Relaxed point defects in Ta3Ru2O10 (P21/c)

Each is one defect in a periodic cell, named by the atoms that it adds and removes. Nearby atoms may have rearranged, and its site needn't be the most stable one. Unless it was free, the lattice is the bulk crystal's, which may come from another functional.

One O vacancy (O39Ru8Ta12, net moment 4 μB), relaxed in r2SCAN:
59
Lattice="-3.7093 0 9.3337 3.8716 -4.8292 9.3414 7.7432 0 18.6829" pbc="T T T"
Ta -0.016 -0.011 0.123
Ta 0.637 -0.07 5.637
O 0.336 -1.069 7.285
Ru -1.455 -0.004 7.39
Ta 1.349 -2.412 8.326
O 2.988 -1.36 8.337
O -1.997 -0.975 9.17
O 0.678 -1.527 9.981
O 3.463 -0.942 11.113
O -1.468 -1.419 11.913
Ru 4.203 -2.433 12.206
O 2.431 -3.429 12.272
O 1.183 -0.845 12.931
Ta -0.654 -0.027 13.048
O 5.198 -3.952 13.292
Ta 2.038 -2.375 13.894
O 3.769 -1.422 13.922
O 0.295 -3.369 14.126
O -1.212 -0.954 14.695
O 2.902 -3.801 14.99
Ta 4.53 -0.01 15.049
O 1.514 -1.472 15.637
Ru -0.227 -2.441 15.94
O 5.518 -3.517 16.041
O 4.206 -1.056 16.665
Ru 2.396 -0.019 16.754
O 0.677 -3.862 17.05
Ta 5.232 -2.443 17.634
O 6.853 -1.345 17.621
O 3.406 -3.362 17.977
O 1.885 -0.981 18.549
Ta 7.756 -4.786 18.813
O 6.087 -3.699 18.887
O 4.544 -1.477 19.34
Ta 2.841 -2.401 19.612
O 1.136 -3.424 19.804
O 7.239 -1.074 20.371
Ru 5.515 -0.002 20.482
Ru 5.847 -4.429 20.778
O 3.808 -3.749 20.811
O 2.357 -1.437 21.293
Ru 7.85 -2.588 21.522
O 4.912 -1.031 22.173
O 9.032 -3.96 22.64
O 7.567 -1.46 23.193
Ta 5.813 -2.425 23.261
O 4.116 -3.418 23.518
O 2.663 -0.916 24.062
O 6.732 -3.843 24.323
O 5.4 -1.454 24.915
Ru 3.609 -2.448 25.264
O 9.407 -3.46 25.365
O 4.535 -3.87 26.385
O 7.25 -3.363 27.284
O 9.911 -3.802 28.135
Ta 6.732 -2.368 28.927
O 4.98 -3.379 29.139
O 7.531 -3.838 30.074
Ta 7.075 -4.809 31.755
